Relaxed structures: Fm-3m LaS(100) on Im-3m W(110)

5 cells of LaS(100) on 12 of W(110), with [031] along [1-10]; the film is strained by +2.2% and −3.7% in the plane and +0.5% along its normal. The learned potential PET-MAD placed the film on the substrate, for up to three pairs of terminations. DFT then relaxed up to 6 Å on each side of the interface, with the rest of the substrate held and the rest of the film rigid, and the same atoms of each slab alone.

The interface (20 La, 20 S and 72 W atoms), relaxed in r2SCAN+rVV10:
112
Lattice="-7.295 5.1584 0 -5.4713 -7.7376 0 0 0 35.84" pbc="T T F"
W -7.294 -6.445 6.547
W -4.559 -6.445 6.547
W -10.942 -3.866 6.547
W -8.206 -3.866 6.547
W -5.47 -3.866 6.547
W -2.735 -3.866 6.547
W -9.118 -1.287 6.547
W -6.382 -1.287 6.547
W -3.647 -1.287 6.547
W -0.911 -1.287 6.547
W -7.294 1.292 6.547
W -4.559 1.292 6.547
W -5.47 -7.736 8.698
W -9.118 -5.157 8.698
W -6.382 -5.157 8.698
W -3.646 -5.157 8.698
W -10.03 -2.578 8.698
W -7.294 -2.578 8.698
W -4.558 -2.578 8.698
W -1.823 -2.578 8.698
W -8.206 0.001 8.698
W -5.47 0.001 8.698
W -2.734 0.001 8.698
W -6.382 2.58 8.698
W -4.559 -6.448 10.926
W -8.207 -3.869 10.926
W -5.471 -3.869 10.926
W -2.736 -3.869 10.926
W -9.119 -1.29 10.926
W -6.383 -1.29 10.926
W -3.648 -1.29 10.926
W -0.912 -1.29 10.926
W -7.295 1.29 10.926
W -4.559 1.29 10.926
W -1.824 1.29 10.926
W -5.471 3.869 10.926
W -9.114 -5.152 13.163
W -6.383 -5.156 13.172
W -3.646 -5.155 13.158
W -10.034 -2.587 13.165
W -7.295 -2.582 13.161
W -4.561 -2.583 13.159
W -8.208 -0.001 13.163
W -5.467 0 13.165
W -2.734 -0.004 13.157
W -9.115 2.581 13.159
W -6.382 2.581 13.162
W -7.294 5.157 13.171
W -7.299 -6.438 15.395
W -10.93 -3.863 15.43
W -8.213 -3.874 15.433
W -5.477 -3.865 15.404
W -2.742 -3.842 15.397
W -11.85 -1.298 15.393
W -9.12 -1.308 15.381
W -6.366 -1.297 15.38
W -3.635 -1.319 15.397
W -7.309 1.297 15.384
W -4.553 1.304 15.377
W -8.196 3.86 15.408
W -3.659 -5.135 17.452
W -7.277 -2.558 17.534
W -8.22 -0.022 17.491
W -5.454 0.016 17.49
W -2.723 -0.024 17.45
W -6.389 2.554 17.538
W -6.423 -5.201 17.622
W -12.725 -2.543 17.59
W -4.576 -2.564 17.732
W -9.977 -2.533 17.722
W -3.7 2.539 17.709
W -9.084 2.557 17.778
S -6.001 -6.389 20.247
La -3.613 -4.646 20.29
La -2.936 -0.429 20.271
La -6.939 0.045 20.272
S -4.483 1.925 20.342
La -7.632 -4.025 20.385
S -5.209 -2.282 20.361
S -9.403 -1.87 20.401
S -8.647 2.368 20.398
La -6.238 4.097 20.388
La -6.018 -6.408 23.297
S -3.656 -4.615 23.284
S -7.642 -4.088 23.34
La -5.272 -2.27 23.289
La -9.292 -1.77 23.311
S -2.906 -0.465 23.276
S -6.928 0.038 23.286
La -4.565 1.847 23.296
La -8.583 2.35 23.3
S -6.213 4.167 23.34
S -6.019 -6.41 26.245
S -5.29 -2.283 26.245
S -9.302 -1.767 26.245
S -4.56 1.844 26.245
S -8.573 2.36 26.245
La -3.645 -4.603 26.251
La -7.658 -4.087 26.251
La -2.916 -0.476 26.251
La -6.928 0.04 26.251
La -6.199 4.166 26.251
La -6.018 -6.409 29.06
La -5.288 -2.282 29.06
La -9.301 -1.766 29.06
La -4.559 1.845 29.06
La -8.571 2.36 29.06
S -3.646 -4.604 29.314
S -7.658 -4.088 29.314
S -2.916 -0.477 29.314
S -6.929 0.039 29.314
S -6.199 4.165 29.314

The strained slab of Fm-3m LaS(100) alone (20 La and 20 S atoms), relaxed in r2SCAN+rVV10:
40
Lattice="-7.295 5.1584 0 -5.4713 -7.7376 0 0 0 22.4" pbc="T T F"
S -5.998 -6.411 6.664
S -5.269 -2.284 6.664
S -9.281 -1.768 6.664
S -4.539 1.843 6.664
S -8.552 2.359 6.664
La -3.627 -4.605 6.914
La -7.64 -4.089 6.914
La -2.898 -0.478 6.914
La -6.91 0.037 6.914
La -6.181 4.164 6.914
La -6 -6.412 9.69
La -5.27 -2.285 9.69
La -9.282 -1.769 9.691
La -4.54 1.841 9.69
La -8.553 2.357 9.69
S -3.628 -4.606 9.751
S -7.64 -4.09 9.751
S -2.898 -0.48 9.751
S -6.911 0.036 9.751
S -6.181 4.163 9.751
S -6.001 -6.415 12.657
La -3.627 -4.608 12.663
La -7.639 -4.092 12.663
S -5.271 -2.288 12.657
S -9.283 -1.772 12.657
La -2.897 -0.481 12.663
La -6.909 0.034 12.663
S -4.542 1.839 12.657
S -8.554 2.355 12.657
La -6.18 4.161 12.663
La -5.999 -6.414 15.472
La -5.27 -2.287 15.472
La -9.282 -1.771 15.472
La -4.54 1.839 15.472
La -8.552 2.355 15.472
S -3.627 -4.609 15.726
S -7.639 -4.093 15.726
S -2.897 -0.482 15.726
S -6.91 0.034 15.726
S -6.18 4.16 15.726
